Relaxed surfaces of Y4AlN3 (P63/mmc)

Miller indices refer to the conventional cell with roughly a = 3.5 Å, c = 26.7 Å. A slab's termination, or an adsorbate's site, needn't be the most stable one. Unless it was free, the lattice is the bulk crystal's, which may come from another functional.

A (0001) slab with O added as an adsorbate (6 Al, 18 N, 1 O and 24 Y atoms), relaxed in RPBE with the first 24 atoms held:
49
Lattice="0 6.0767 0 -5.2625 3.0383 0 0 0 39.6766" pbc="T T F"
Al -1.754 1.013 6.462
Al -3.508 4.051 6.462
Al 0 4.051 6.462
Y 0 0 8.945
Y -1.754 3.038 8.945
Y -3.508 6.077 8.945
N -3.508 2.026 10.222
N 0 2.026 10.222
N -1.754 5.064 10.222
Y -1.754 1.013 11.742
Y -3.508 4.051 11.742
Y 0 4.051 11.742
N 0 0 13.132
N -1.754 3.038 13.132
N -3.508 6.077 13.132
Y -3.508 2.026 14.521
Y 0 2.026 14.521
Y -1.754 5.064 14.521
N -1.754 1.013 16.041
N -3.508 4.051 16.041
N 0 4.051 16.041
Y 0 0 17.313
Y -1.754 3.038 17.313
Y -3.508 6.077 17.313
Al -3.505 2.027 19.879
Al 0 2.022 19.879
Al -1.757 5.066 19.879
Y 0 0 22.446
Y -1.754 3.038 22.446
Y -3.509 6.077 22.446
N -1.754 1.013 23.706
N -3.508 4.051 23.706
N 0 4.051 23.704
Y -3.504 2.028 25.244
Y 0 2.021 25.244
Y -1.758 5.066 25.244
N 0 0.003 26.611
N -1.757 3.037 26.611
N -3.505 6.075 26.611
Y -1.754 1.013 28.043
Y -3.508 4.051 28.043
Y 0 4.051 27.99
N 0 2.066 29.51
N -1.719 5.044 29.51
N -3.544 8.082 29.51
Y -1.652 3.097 30.848
Y 0 5.959 30.848
Y -3.611 6.136 30.848
O 0 4.051 31.88

A (0001) slab (6 Al, 18 N and 24 Y atoms), relaxed in RPBE with the first 24 atoms held:
48
Lattice="0 6.0767 0 -5.2625 3.0383 0 0 0 39.6766" pbc="T T F"
Al -1.754 1.013 6.462
Al -3.508 4.051 6.462
Al 0 4.051 6.462
Y 0 0 8.945
Y -1.754 3.038 8.945
Y -3.508 6.077 8.945
N -3.508 2.026 10.222
N 0 2.026 10.222
N -1.754 5.064 10.222
Y -1.754 1.013 11.742
Y -3.508 4.051 11.742
Y 0 4.051 11.742
N 0 0 13.132
N -1.754 3.038 13.132
N -3.508 6.077 13.132
Y -3.508 2.026 14.521
Y 0 2.026 14.521
Y -1.754 5.064 14.521
N -1.754 1.013 16.041
N -3.508 4.051 16.041
N 0 4.051 16.041
Y 0 0 17.313
Y -1.754 3.038 17.313
Y -3.508 6.077 17.313
Al -3.508 2.025 19.88
Al 0 2.026 19.88
Al -1.754 5.064 19.88
Y 0 0 22.462
Y -1.754 3.038 22.462
Y -3.508 6.077 22.462
N -1.754 1.013 23.7
N -3.508 4.051 23.7
N 0 4.051 23.7
Y -3.508 2.026 25.258
Y 0 2.026 25.258
Y -1.754 5.064 25.258
N 0 0 26.609
N -1.754 3.038 26.609
N -3.509 6.077 26.609
Y -1.754 1.013 28.019
Y -3.508 4.051 28.019
Y 0 4.051 28.019
N -3.508 2.026 29.545
N 0 2.025 29.545
N -1.755 5.064 29.545
Y -1.753 3.039 30.794
Y -3.51 6.077 30.794
Y 0 6.075 30.794

A (0001) slab with N3Y4 beyond the crystal's formula (2 Al, 9 N and 12 Y atoms), relaxed in r2SCAN:
23
Lattice="3.478 0 0 -1.739 3.012 0 0 0 50.2755" pbc="T T F"
Y 0 0 7.648
N 1.739 1.004 8.924
Y 0 2.008 10.409
N 0 0 11.814
Y 1.739 1.004 13.157
N 0 2.008 14.682
Y 0 0 15.933
Al 1.739 1.004 18.466
Y 0 0 20.992
N 0 2.008 22.262
Y 1.739 1.004 23.76
N 0 0 25.138
Y 0 2.008 26.516
N 1.739 1.004 28.013
Y 0 0 29.284
Al 0 2.008 31.809
Y 0 0 34.343
N 1.739 1.004 35.594
Y 0 2.008 37.119
N 0 0 38.462
Y 1.739 1.004 39.866
N 0 2.008 41.352
Y 0 0 42.627

A (0001) slab with NY2 beyond the crystal's formula (2 Al, 7 N and 10 Y atoms), relaxed in r2SCAN:
19
Lattice="3.478 0 0 -1.739 3.012 0 0 0 44.7359" pbc="T T F"
Y 0 2.008 7.678
N 0 0 8.992
Y 1.739 1.004 10.419
N 0 2.008 11.894
Y 0 0 13.16
Al 1.739 1.004 15.693
Y 0 0 18.221
N 0 2.008 19.492
Y 1.739 1.004 20.99
N 0 0 22.368
Y 0 2.008 23.746
N 1.739 1.004 25.244
Y 0 0 26.515
Al 0 2.008 29.043
Y 0 0 31.576
N 1.739 1.004 32.842
Y 0 2.008 34.317
N 0 0 35.744
Y 1.739 1.004 37.058

A (0001) slab with AlN2Y4 beyond the crystal's formula (3 Al, 8 N and 12 Y atoms), relaxed in r2SCAN:
23
Lattice="3.478 0 0 -1.739 3.012 0 0 0 52.5594" pbc="T T F"
Y 0 2.008 7.701
N 1.739 1.004 9.092
Y 0 0 10.411
Al 0 2.008 12.928
Y 0 0 15.458
N 1.739 1.004 16.728
Y 0 2.008 18.227
N 0 0 19.606
Y 1.739 1.004 20.984
N 0 2.008 22.484
Y 0 0 23.753
Al 1.739 1.004 26.28
Y 0 0 28.806
N 0 2.008 30.075
Y 1.739 1.004 31.575
N 0 0 32.954
Y 0 2.008 34.332
N 1.739 1.004 35.831
Y 0 0 37.101
Al 0 2.008 39.631
Y 0 0 42.148
N 1.739 1.004 43.467
Y 0 2.008 44.858
